Relaxed structures: amorphous SiO2/HfO2 with an oxide layer of 75% Ta and 25% C

Each slab has the added oxide between SiO2 below and HfO2 above. Learned potentials melted, quenched and relaxed it. DFT then relaxed only its middle, for up to 12 steps.

A slab (C2Hf24O115Si24Ta6), relaxed in r2SCAN:
171
Lattice="10.5 0 0 0 10.5 0 0 0 30" pbc="T T F"
O 6.755 5.609 5.369
O 3.919 6.022 5.359
O 9.316 6.219 5.376
O 10.026 8.776 5.375
O 8.464 3.611 5.543
O 1.366 6.71 5.542
O 8.96 0.891 5.758
Si 8.218 5.173 5.942
Si 10.4 7.28 5.943
Si 5.292 5.45 6.042
O 2.693 2.35 6.056
O 5.055 3.831 6.11
O 0.951 0.298 6.223
Si 9.948 10.167 6.226
Si 2.692 6.386 6.393
Si 8.991 2.382 6.462
Si 4.161 2.634 6.728
O 0.071 2.704 6.735
O 4.995 1.237 6.75
Si 1.38 1.749 6.821
O 3.12 7.67 7.287
O 5.401 6.365 7.409
O 5.299 9.043 7.362
O 2.547 5.173 7.486
O 8.339 5.241 7.561
O 10.437 7.407 7.574
O 9.418 9.768 7.724
O 8.08 2.36 7.816
Si 5.199 0.071 7.876
Si 4.609 7.704 7.944
O 3.86 3.095 8.25
O 1.715 1.569 8.385
O 6.625 0.3 8.584
Si 9.597 8.398 8.574
Si 3.162 4.442 8.814
O 8.208 7.57 8.843
O 3.906 0.121 8.855
Si 8.342 5.941 9.002
Si 7.601 1.48 9.059
O 4.888 7.572 9.546
Si 2.747 1.01 9.55
O 1.755 4.301 9.74
O 4.291 5.105 9.701
O 9.653 5.236 9.682
O 8.816 0.728 9.797
O 6.925 5.688 9.817
O 10.38 8.682 9.941
O 6.966 2.568 10.084
Si 5.419 6.157 10.205
O 1.913 10.381 10.304
Si 0.258 4.242 10.408
O 10.294 2.668 10.568
O 3.394 2.051 10.663
Si 0.744 9.553 10.998
Si 9.496 1.347 11.124
Si 7.15 2.739 11.697
O 10.37 0.174 11.781
O 5.242 6.171 11.815
O 0.123 4.734 11.96
O 1.413 8.524 12.017
Si 4.02 2.528 12.111
O 7.915 4.128 12.088
O 8.27 1.644 12.153
O 5.654 2.468 12.252
O 3.688 4.085 12.471
Si 9.299 4.523 12.887
Si 4.296 5.514 12.966
O 3.342 1.56 13.204
O 3.011 6.5 13.24
O 8.983 5.946 13.612
Ta 2.196 8.105 13.691
O 3.543 9.452 13.692
O 9.639 3.474 14.098
O 0.031 8.092 14.204
Si 3.095 0.424 14.322
O 5.113 5.51 14.354
O 1.474 0.082 14.513
O 7.061 3.655 15.021
Ta 9.217 6.986 15.202
O 7.884 8.431 15.397
O 2.057 8.165 15.567
O 3.779 0.884 15.702
Ta 8.756 4.007 15.748
Ta 0.542 9.454 15.798
O 9.162 10.165 15.937
O 3.767 3.94 16.01
Ta 5.797 4.818 16.017
O 7.713 5.75 16.011
O 10.157 5.47 16.076
C 8.012 9.541 16.101
C 2.61 4.175 16.6
O 10.191 7.861 16.682
O 2.214 5.338 16.811
O 7.111 9.941 16.834
O 2.005 3.078 16.956
O 5.827 3.182 17.155
Hf 4.088 2.088 17.283
O 8.646 3.039 17.265
O 1.407 10.062 17.277
O 5.65 5.913 17.477
Hf 0.575 6.296 17.917
O 5.461 1.132 18.635
O 3.677 3.63 18.691
O 9.322 6.237 18.7
O 8.092 0.97 18.845
O 2.888 1.133 18.806
Hf 7.087 2.706 18.824
O 8.087 8.277 18.772
O 0.56 4.503 18.912
O 0.423 1.135 19.044
O 0.848 8.155 18.969
O 5.536 8.185 19.008
O 7.438 4.64 19.134
Hf 6.979 6.574 19.059
Hf 6.912 9.849 19.191
Ta 1.508 9.968 19.221
Hf 1.617 2.845 19.322
O 3.112 6.247 19.998
O 3.091 9.582 20.19
Hf 9.379 4.774 20.335
Hf 9.398 1.121 20.43
Hf 4.319 1.197 20.394
Hf 4.155 4.548 20.398
Hf 4.198 7.831 20.401
Hf 9.511 7.955 20.355
O 8.387 2.863 20.463
O 5.603 2.846 20.643
O 5.557 6.207 20.736
O 8.345 9.81 20.686
O 8.155 6.506 20.813
O 0.388 9.863 20.809
O 5.609 10.078 20.826
O 0.318 2.871 20.881
O 2.965 2.85 20.886
O 0.237 6.345 20.909
O 4.437 1.105 22.49
O 9.688 1.11 22.488
O 4.441 4.606 22.49
O 9.691 4.611 22.489
O 4.443 8.111 22.493
O 9.694 8.104 22.491
O 1.712 1.105 22.683
O 6.962 1.106 22.687
O 1.716 4.606 22.686
O 6.966 4.607 22.684
O 1.721 8.105 22.684
O 6.968 8.104 22.686
Hf 0.598 2.856 22.971
Hf 5.848 2.857 22.974
Hf 0.6 6.356 22.974
Hf 5.852 6.355 22.974
Hf 0.601 9.854 22.97
Hf 5.849 9.854 22.975
Hf 3.183 1.104 24.073
Hf 8.433 1.106 24.072
Hf 3.184 4.603 24.074
Hf 8.435 4.606 24.073
Hf 3.187 8.104 24.075
Hf 8.437 8.105 24.074
O 4.475 2.855 24.442
O 9.725 2.858 24.44
O 4.478 6.353 24.443
O 9.729 6.356 24.446
O 4.478 9.857 24.448
O 9.727 9.858 24.438
O 2.034 2.853 24.5
O 7.285 2.857 24.501
O 2.037 6.356 24.504
O 7.288 6.355 24.503
O 2.036 9.854 24.5
O 7.287 9.854 24.501

A slab (C2Hf24O115Si24Ta6), relaxed in r2SCAN:
171
Lattice="10.5 0 0 0 10.5 0 0 0 30" pbc="T T F"
O 10.09 9.16 5.317
O 9.346 1.275 5.401
O 10.116 6.56 5.386
O 9.196 4.045 5.532
O 2.081 8.043 5.626
Si 0.441 7.893 5.898
O 7.469 5.895 6.067
Si 9.2 10.285 6.093
Si 9.087 5.543 6.178
O 4.703 9.292 6.217
O 7.614 9.796 6.189
Si 9.341 2.633 6.322
O 5.853 1.203 6.383
O 4.55 5.86 6.373
Si 3.198 8.731 6.698
Si 6.062 10.117 6.728
O 5.995 3.833 6.844
Si 6.083 5.442 6.84
O 0.166 2.857 7.224
Si 6.465 2.39 7.326
O 8.076 2.392 7.301
O 2.293 9.936 7.293
O 0.282 7.858 7.54
O 10.027 10.475 7.498
O 1.754 5.787 7.641
Si 3.392 6.002 7.575
O 9.614 5.577 7.754
O 3.493 7.612 7.851
Si 1.002 10.329 8.192
O 6.267 6.156 8.283
O 6.15 9.936 8.345
Si 0.398 6.431 8.35
O 3.85 4.76 8.544
O 1.461 1.271 8.774
O 6.029 2.026 8.844
Si 0.568 2.601 8.766
O 1.492 3.758 9.4
Si 6.134 0.556 9.533
O 9.656 2.309 9.474
O 0.766 9.399 9.474
Si 6.797 6.258 9.837
Si 2.931 4.319 9.918
O 0.268 6.558 9.922
O 8.205 7.097 10.013
O 4.748 0.194 10.31
O 7.618 0.554 10.265
O 7.053 4.761 10.44
Si 8.923 1.482 10.643
O 5.715 7.071 10.743
O 3.626 3.238 10.904
O 2.65 5.587 10.894
Si 9.576 7.098 10.873
Si 0.596 9.823 11.006
O 10.111 0.578 11.301
O 5.975 2.541 11.501
O 10.098 8.57 11.504
O 2.139 10.038 11.48
O 8.467 2.708 11.595
Si 7.157 3.642 11.617
Si 3.762 10.304 11.565
Si 4.476 2.565 12.114
O 0.859 3.124 12.139
Si 5.199 7.558 12.211
O 4.448 8.984 12.167
O 9.489 6.343 12.288
O 3.885 1.114 12.498
Si 2.604 6.088 12.455
O 1.544 7.283 12.631
O 4.143 6.498 12.796
C 0.123 3.054 13.038
O 7.072 4.363 13.065
O 6.401 7.626 13.277
O 4.701 3.268 13.558
O 2.299 4.98 13.6
Ta 10.305 7.612 13.582
O 9.87 2.981 13.919
O 10.374 9.554 13.938
O 8.617 7.548 14.52
Ta 6.106 4.002 14.671
Si 7.055 7.325 14.733
C 10.265 10.404 14.935
O 2.02 2.626 14.991
O 0.6 6.821 14.996
O 9.117 0.377 15.212
O 6.631 5.816 15.285
Ta 2.478 4.387 15.41
O 0.831 0.229 15.522
O 7.101 2.768 15.611
O 4.497 4.68 15.617
O 6.349 8.158 15.929
O 0.791 4.732 16.303
O 2.747 6.337 16.403
O 10.11 2.554 16.613
Hf 1.437 1.788 16.762
Hf 4.82 6.4 16.825
O 10.413 8.403 16.841
Ta 8.39 1.477 16.875
Ta 0.8 6.745 16.944
O 7.046 0.215 17.134
O 2.925 3.301 17.099
O 4.342 8.303 17.472
O 9.601 6.029 17.676
Hf 6.387 8.935 17.849
O 9.537 0.432 17.976
Hf 10.122 4.122 18.088
O 1.993 0.331 18.23
O 8.275 2.925 18.249
O 6.286 6.736 18.289
O 4.249 5.333 18.425
O 1.53 7.995 18.564
O 1.193 2.822 18.674
O 1.387 5.362 18.695
Hf 10.047 9.1 18.722
O 4.735 2.806 18.841
O 8.168 8.476 18.762
Hf 3.211 9.228 18.872
Ta 3.115 3.743 18.991
O 5.129 10.116 19.029
Hf 8.244 6.601 19.925
O 9.309 4.72 19.987
Hf 1.175 1.231 20.144
Hf 4.761 1.294 20.133
Hf 5.154 6.273 20.112
Hf 1.636 6.653 20.173
O 10.129 7.343 20.177
O 3.469 7.601 20.153
Hf 8.167 2.899 20.311
O 6.656 1.648 20.433
O 2.925 2.394 20.444
O 0.06 10.046 20.444
O 9.974 2.213 20.5
O 6.69 4.821 20.555
O 3.104 5.037 20.6
O 3.066 10.332 20.592
O 6.599 7.526 20.655
O 1.362 0.89 22.219
O 4.873 0.885 22.224
O 8.373 0.889 22.221
O 1.357 6.138 22.217
O 4.872 6.135 22.218
O 8.361 6.14 22.22
O 1.362 3.614 22.41
O 4.865 3.608 22.408
O 8.363 3.613 22.412
O 1.367 8.864 22.406
O 4.87 8.861 22.411
O 8.368 8.863 22.417
Hf 3.114 4.728 22.698
Hf 6.614 4.731 22.702
Hf 10.111 4.732 22.701
Hf 3.118 9.98 22.703
Hf 6.621 9.98 22.706
Hf 10.118 9.984 22.703
Hf 1.363 2.147 23.802
Hf 4.866 2.147 23.803
Hf 8.365 2.147 23.803
Hf 1.364 7.398 23.797
Hf 4.867 7.394 23.8
Hf 8.367 7.394 23.804
O 3.115 0.855 24.17
O 6.622 0.856 24.174
O 10.118 0.856 24.177
O 3.114 3.296 24.228
O 6.611 3.298 24.232
O 10.113 3.299 24.23
O 3.115 6.105 24.162
O 6.616 6.105 24.176
O 10.112 6.106 24.172
O 3.115 8.545 24.228
O 6.615 8.546 24.233
O 10.121 8.547 24.23

A slab (C2Hf24O115Si24Ta6), relaxed in r2SCAN:
171
Lattice="10.5 0 0 0 10.5 0 0 0 30" pbc="T T F"
O 8.869 8.301 5.361
O 10.175 5.834 5.482
O 0.759 0.532 5.619
O 6.502 7.397 5.608
O 6.655 10.052 5.611
O 6.299 2.237 5.748
O 0.396 3.266 5.664
O 8.28 4 5.763
O 0.887 8.255 5.923
Si 10.03 7.358 6.049
Si 7.415 8.677 6.005
Si 9.808 4.388 6.157
O 5.803 4.938 6.16
Si 6.811 3.659 6.354
Si 0.844 1.93 6.469
Si 6.358 0.833 6.592
Si 0.954 9.727 6.604
Si 6.037 6.415 6.803
O 2.39 1.992 7.032
O 4.859 0.7 7.308
O 2.43 9.941 7.272
O 4.779 7.23 7.445
O 7.738 0.859 7.491
O 9.678 7.114 7.612
O 7.6 8.695 7.648
O 10.159 9.803 7.626
Si 3.263 0.778 7.743
O 10.222 1.77 7.669
O 9.866 4.404 7.772
O 6.827 3.411 7.951
O 7.197 6.24 7.962
Si 9.21 0.554 8.138
Si 8.287 7.394 8.38
O 2.878 5.903 8.513
O 4.265 3.652 8.77
Si 3.914 7.117 8.789
O 1.478 3.68 9.04
Si 5.83 3.537 9.199
Si 10.412 4.11 9.268
Si 2.893 4.435 9.256
O 2.961 8.312 9.279
O 3.296 0.873 9.361
O 9.041 0.494 9.724
O 8.637 7.473 9.942
O 6.005 2.192 10.02
O 5.036 6.949 9.974
O 10.412 5.512 10.107
O 9.532 3.046 10.163
O 6.279 4.712 10.197
O 0.588 8.099 10.563
Si 9.97 6.933 10.735
Si 2.187 8.338 10.711
Si 9.147 1.613 10.893
O 2.96 4.649 10.853
Si 3.385 0.637 10.961
Si 5.805 5.995 11.034
O 2.634 9.744 11.354
O 4.923 0.651 11.574
Si 6.121 1.803 11.574
O 7.733 1.528 11.73
O 2.475 1.751 11.695
O 2.674 7.15 11.663
O 7.092 6.521 11.837
O 10.344 1.155 11.867
Si 3.2 5.689 12.06
O 4.796 5.708 12.249
O 9.644 6.678 12.334
Si 1.168 1.636 12.674
O 5.739 2.919 12.695
O 0.853 3.165 13.139
O 2.501 5.287 13.419
Ta 8.104 6.385 13.418
O 4.478 8.576 13.4
O 7.497 4.598 13.793
C 4.376 9.657 13.792
O 7.429 8.065 13.885
O 1.493 0.729 13.951
Si 6.157 3.655 14.111
O 4.251 0.263 14.169
Ta 1.414 4.235 14.586
O 5.095 4.742 14.71
O 0.03 5.338 15.038
O 6.291 2.459 15.214
O 7.856 10.389 15.332
O 8.43 6.58 15.57
O 9.921 0.632 15.782
O 1.182 2.829 15.83
Ta 7.231 8.386 15.818
C 9.042 10.265 15.8
O 2.849 4.591 15.928
O 5.574 9.47 15.943
Hf 1.533 0.769 15.962
O 5.911 6.999 16.242
Hf 5.269 0.981 16.301
O 9.249 9.062 16.325
O 3.451 1.728 16.359
Ta 4.521 5.556 16.378
O 2.022 9.422 16.4
O 8.854 3.661 16.526
O 3.528 7.244 16.686
Ta 9.539 5.517 16.773
O 5.936 4.523 17.197
O 0.145 6.891 17.481
Hf 2.449 3.266 17.592
Ta 7.318 3.391 17.598
Hf 1.773 8.053 17.738
O 7.19 8.682 17.719
O 6.269 1.791 17.782
Hf 4.985 8.358 17.816
O 1.339 1.422 18.003
O 0.752 4.371 18.091
O 8.187 5.497 18.115
O 3.73 5.029 18.167
O 4.504 10.293 18.182
O 8.513 0.568 18.38
Hf 9 9.165 18.674
O 0.536 9.329 18.759
O 3.248 7.771 19.122
O 3.49 2.525 19.175
O 5.735 7.107 19.179
O 7.665 3.252 19.425
Hf 0.695 0.69 19.786
Hf 4.182 0.885 19.882
O 8.421 7.851 19.943
Hf 4.091 6.006 19.955
Hf 7.548 6.143 20.004
Hf 7.859 1.354 20.067
O 10.254 2.45 20.057
Hf 0.476 4.269 20.056
O 6.09 0.414 20.426
O 2.471 0.053 20.491
O 2.351 5.006 20.532
O 9.348 5.179 20.548
O 9.375 10.394 20.529
O 5.826 5.102 20.581
O 0.661 1.156 22.175
O 4.165 1.152 22.175
O 7.669 1.155 22.179
O 0.665 6.407 22.187
O 4.167 6.402 22.184
O 7.672 6.404 22.183
O 0.668 3.88 22.383
O 4.164 3.876 22.373
O 7.67 3.878 22.378
O 0.669 9.127 22.375
O 4.17 9.125 22.369
O 7.673 9.127 22.373
Hf 2.417 4.994 22.671
Hf 5.917 4.993 22.664
Hf 9.419 4.996 22.672
Hf 2.419 10.242 22.655
Hf 5.921 10.243 22.658
Hf 9.42 10.246 22.661
Hf 0.666 2.404 23.765
Hf 4.165 2.404 23.76
Hf 7.667 2.407 23.765
Hf 0.669 7.66 23.77
Hf 4.17 7.658 23.765
Hf 7.672 7.659 23.766
O 2.415 1.111 24.126
O 5.916 1.111 24.131
O 9.417 1.114 24.136
O 2.419 6.365 24.141
O 5.922 6.363 24.136
O 9.418 6.366 24.145
O 2.419 3.553 24.198
O 5.914 3.553 24.188
O 9.416 3.555 24.197
O 2.422 8.808 24.188
O 5.92 8.805 24.186
O 9.42 8.81 24.193

A slab (C2Hf24O115Si24Ta6), relaxed in r2SCAN:
171
Lattice="10.5 0 0 0 10.5 0 0 0 30" pbc="T T F"
O 4.819 0.511 5.379
O 2.461 5.691 5.542
O 5.513 8.206 5.531
O 1.726 8.403 5.646
O 7.354 10.024 5.647
O 10.147 10.12 5.619
O 2.208 0.648 5.707
O 3.628 3.132 5.733
O 5.112 5.533 5.719
O 7.657 6.452 5.684
O 10.402 6.494 5.913
Si 5.764 9.775 5.974
Si 3.611 1.467 6.055
Si 3.704 4.766 6.145
Si 6.106 6.777 6.123
Si 1.202 9.896 6.125
Si 1.471 6.856 6.18
Si 8.765 9.824 6.463
Si 8.962 6.721 6.655
O 8.879 8.307 7.059
O 5.441 9.821 7.581
O 8.666 0.412 7.653
O 3.866 1.414 7.656
O 6.324 6.992 7.728
O 1.096 9.805 7.73
O 8.414 3.063 7.801
O 3.632 4.993 7.766
O 1.766 6.825 7.789
O 8.94 5.704 7.934
Si 7.987 1.631 8.45
Si 5.03 0.634 8.473
O 6.371 1.542 8.523
Si 3.048 6.274 8.611
Si 8.961 4.293 8.731
O 4.09 7.516 8.809
O 0.04 3.918 9.091
Si 5.64 7.19 9.153
Si 0.942 10.017 9.263
O 0.431 1.015 9.535
O 10.315 8.921 9.665
O 4.694 0.077 9.906
O 7.795 4.31 9.93
O 8.452 1.453 10.024
O 5.638 5.804 9.98
O 6.459 8.267 10.043
O 2.457 6.175 10.139
O 2.241 9.843 10.185
O 2.327 3.452 10.524
Si 0.723 3.762 10.604
O 5.13 3.397 10.726
Si 6.342 4.529 10.684
Si 9.882 1.234 10.753
Si 3.512 10.429 10.983
Si 10.064 8.78 11.25
O 10.385 2.617 11.425
Si 3.651 3.023 11.416
O 0.481 5.161 11.4
Si 1.549 6.386 11.482
Si 7.087 8.473 11.507
O 3.431 1.421 11.602
O 8.639 8.089 11.568
O 9.972 10.38 11.721
O 0.733 7.779 11.755
O 3.863 9.34 12.108
O 6.732 4.938 12.215
O 6.738 9.909 12.174
O 6.262 7.52 12.618
O 2.492 6.217 12.792
O 3.615 3.739 12.854
Si 6.371 6.011 13.363
Hf 5.314 9.434 13.425
O 1.219 1.411 13.573
C 1.288 0.302 13.908
O 4.947 5.781 14.033
Ta 3.133 5.091 14.162
O 1.357 9.684 14.224
O 4.375 0.41 14.355
O 1.383 4.208 14.353
O 7.471 6.169 14.517
O 9.021 3.083 15.283
O 6.063 9.297 15.333
O 2.84 6.461 15.559
Ta 0.308 3.646 15.755
O 3.847 3.692 15.759
O 9.649 5.44 16.129
Ta 4.56 0.03 16.179
O 3.422 8.983 16.247
O 6.399 1.132 16.253
O 0.837 1.901 16.293
Ta 8.022 6.104 16.364
O 8.116 8.088 16.515
Si 2.541 7.627 16.61
Hf 7.839 2.512 16.735
O 6.922 4.499 16.705
O 8.836 0.617 16.768
O 3.734 1.694 16.76
C 3.975 2.998 16.78
O 0.982 8.046 16.824
Ta 7.426 9.827 16.799
O 1.313 4.553 17.06
O 5.55 9.787 17.764
O 4.344 3.454 17.936
Hf 0.455 1.073 18.065
O 9.646 2.978 18.093
O 2.693 7.194 18.244
O 7.835 6.097 18.406
O 2.015 10.159 18.416
O 10.185 9.624 18.514
O 7.096 2.806 18.668
O 5.171 6.443 18.651
O 7.698 9.847 18.683
O 1.786 2.57 18.792
Hf 6.127 4.73 18.783
O 0.054 6.322 18.829
Ta 0.801 8.093 18.771
Hf 0.733 4.327 18.914
Hf 5.985 9.9 19.813
O 4.511 0.924 19.883
O 9.834 1.202 19.932
Hf 3.755 6.546 19.947
Hf 3.389 2.809 20.038
Hf 8.509 2.752 20.069
Hf 8.84 6.252 20.131
Hf 2.986 10.038 20.116
O 4.609 4.493 20.195
O 4.499 8.571 20.175
Hf 8.969 9.841 20.226
O 9.745 4.421 20.326
O 2.131 4.718 20.353
O 9.869 8.046 20.362
O 1.955 8.177 20.447
O 7.276 4.724 20.546
O 7.295 0.947 20.643
O 7.258 8.427 20.642
O 2.091 1.201 20.729
O 3.229 2.915 22.221
O 8.481 2.916 22.239
O 3.224 6.414 22.221
O 8.476 6.419 22.239
O 3.23 9.928 22.222
O 8.485 9.925 22.24
O 0.699 2.916 22.426
O 5.955 2.918 22.431
O 0.696 6.415 22.422
O 5.951 6.42 22.425
O 0.702 9.917 22.427
O 5.956 9.921 22.431
Hf 1.816 1.168 22.708
Hf 7.071 1.169 22.725
Hf 1.812 4.666 22.705
Hf 7.067 4.668 22.721
Hf 1.811 8.166 22.704
Hf 7.066 8.169 22.722
Hf 4.476 2.917 23.812
Hf 9.733 2.913 23.822
Hf 4.475 6.417 23.81
Hf 9.73 6.414 23.821
Hf 4.479 9.921 23.81
Hf 9.735 9.916 23.822
O 0.383 1.165 24.242
O 3.185 1.172 24.183
O 5.625 1.168 24.244
O 8.439 1.168 24.201
O 0.378 4.665 24.24
O 3.182 4.669 24.178
O 5.621 4.67 24.239
O 8.435 4.667 24.195
O 0.378 8.162 24.237
O 3.182 8.17 24.173
O 5.621 8.168 24.241
O 8.436 8.168 24.195

A slab (C2Hf24O115Si24Ta6), relaxed in r2SCAN:
171
Lattice="10.5 0 0 0 10.5 0 0 0 30" pbc="T T F"
O 3.666 2.724 5.348
O 3.032 5.545 5.271
O 1.016 7.548 5.306
O 10.329 9.98 5.497
O 8.821 7.913 5.573
O 4.324 0.111 5.733
O 6.169 8.656 5.696
O 1.853 0.997 5.879
O 6.963 6.157 5.936
O 3.54 8.05 5.934
O 9.912 2.078 5.993
Si 3.625 4.202 6.038
Si 2.386 6.914 5.953
Si 10.304 8.427 5.975
Si 3.38 1.358 6.2
Si 7.364 7.682 6.24
Si 0.332 0.782 6.315
Si 4.714 9.126 6.277
O 7.902 3.769 6.425
O 5.187 4.408 6.405
O 10.488 4.592 6.717
Si 6.7 4.818 6.782
Si 9.413 3.357 6.86
O 2.556 3.998 7.261
O 1.871 6.428 7.437
O 10.494 8.426 7.605
Si 1.29 4.928 7.673
O 3.558 1.579 7.807
O 7.48 7.823 7.839
O 0.295 0.471 7.918
O 4.841 9.188 7.879
O 9.469 2.91 8.421
O 6.757 5.049 8.394
Si 10.331 9.633 8.694
O 4.723 3.605 9.021
O 8.805 9.787 9.143
Si 4.271 2.03 9.165
O 0.887 4.477 9.193
Si 7.861 8.472 9.255
Si 5.218 9.771 9.325
O 5.438 0.883 9.372
Si 5.485 4.988 9.498
Si 10.399 3.269 9.743
O 4.465 6.333 9.711
O 0.878 9.191 9.787
O 6.525 9.039 9.929
O 8.653 7.401 10.174
O 4.019 9.123 10.186
O 3.271 1.715 10.37
O 0.758 2.09 10.52
Si 3.968 7.59 10.741
O 9.388 3.791 10.877
O 6.102 4.785 10.965
Si 2.023 1.427 11.35
O 2.41 7.649 11.291
Si 1.278 8.858 11.295
Si 9.037 7.418 11.761
O 1.737 10.359 11.806
O 5.013 7.559 11.965
O 10.413 8.273 12.02
O 9.184 5.924 12.307
Si 9.064 4.305 12.368
O 8.868 0.727 12.506
O 7.695 7.998 12.487
Si 6.136 4.47 12.557
C 7.73 0.673 12.732
O 2.534 2.119 12.727
O 7.576 3.752 12.781
O 6.584 0.623 12.918
O 4.806 3.646 12.976
Si 6.253 7.428 12.972
O 6.264 5.864 13.387
O 10.11 3.878 13.502
Si 3.456 3.041 13.702
O 2.454 4.137 14.28
O 5.94 8.335 14.283
O 2.205 8.672 14.337
C 1.579 9.499 14.841
O 4.07 2.124 14.943
Hf 0.62 4.352 15.09
O 0.943 10.343 15.336
O 8.359 0.084 15.562
O 1.421 6.136 15.729
O 0.551 2.652 16.105
Ta 5.637 8.249 16.093
O 4.665 9.959 16.095
O 9.498 5.215 16.241
O 4.329 6.947 16.21
O 7.118 6.97 16.437
Ta 4.551 1.295 16.54
O 6.403 1.596 16.575
Ta 2.693 6.189 17.007
O 2.752 0.949 17.109
O 3.167 4.315 17.094
Ta 7.85 0.456 17.18
Ta 8.65 6.414 17.328
O 9.836 7.869 17.316
Ta 0.97 1.394 17.381
O 6.723 9.304 17.421
O 9.883 0.363 17.642
O 2.401 7.936 17.758
O 4.742 2.323 18.462
O 7.922 2.104 18.642
O 7.881 5.106 18.699
O 1.25 2.537 18.813
O 1.862 5.485 18.774
O 4.864 7.629 19.001
Hf 10.047 9.1 18.964
O 1.361 10.332 19.006
Hf 3.078 3.744 19.079
O 4.858 4.798 19.131
O 4.701 10.113 19.136
Hf 6.497 3.475 19.177
O 8.168 10.099 19.155
O 8.417 7.575 19.29
Hf 3.015 8.835 19.412
Hf 6.48 8.825 19.53
O 0.794 7.927 19.951
O 3.032 2.189 20.547
Hf 4.674 1.002 20.575
Hf 1.181 1.138 20.624
Hf 8.334 1.116 20.565
Hf 8.146 6.039 20.58
Hf 1.352 6.18 20.605
Hf 4.784 6.234 20.559
O 6.4 2.17 20.692
O 9.973 2.162 20.769
O 3.108 7.379 20.808
O 6.504 7.321 20.921
O 6.606 4.743 20.976
O 3.001 4.827 20.989
O 10.01 5.318 20.963
O 9.982 10.134 20.956
O 6.459 10.13 21.068
O 2.969 10.182 21.084
O 1.25 0.791 22.697
O 4.758 0.793 22.692
O 8.261 0.787 22.701
O 1.247 6.038 22.698
O 4.756 6.038 22.694
O 8.252 6.037 22.697
O 1.251 3.514 22.886
O 4.754 3.517 22.887
O 8.252 3.51 22.887
O 1.255 8.766 22.889
O 4.759 8.768 22.877
O 8.261 8.763 22.889
Hf 3.002 4.634 23.179
Hf 6.505 4.634 23.181
Hf 10 4.633 23.179
Hf 3.008 9.885 23.175
Hf 6.512 9.886 23.176
Hf 10.008 9.886 23.187
Hf 1.253 2.049 24.278
Hf 8.254 2.049 24.282
Hf 4.755 2.051 24.276
Hf 1.252 7.3 24.278
Hf 4.755 7.303 24.271
Hf 8.254 7.298 24.279
O 3.01 0.761 24.643
O 6.506 0.762 24.645
O 3.003 6.013 24.643
O 6.505 6.012 24.65
O 10.002 6.009 24.65
O 10.008 0.76 24.658
O 3.002 3.202 24.706
O 6.503 3.203 24.711
O 10.002 3.201 24.707
O 3.008 8.452 24.7
O 6.503 8.453 24.701
O 10.005 8.451 24.714
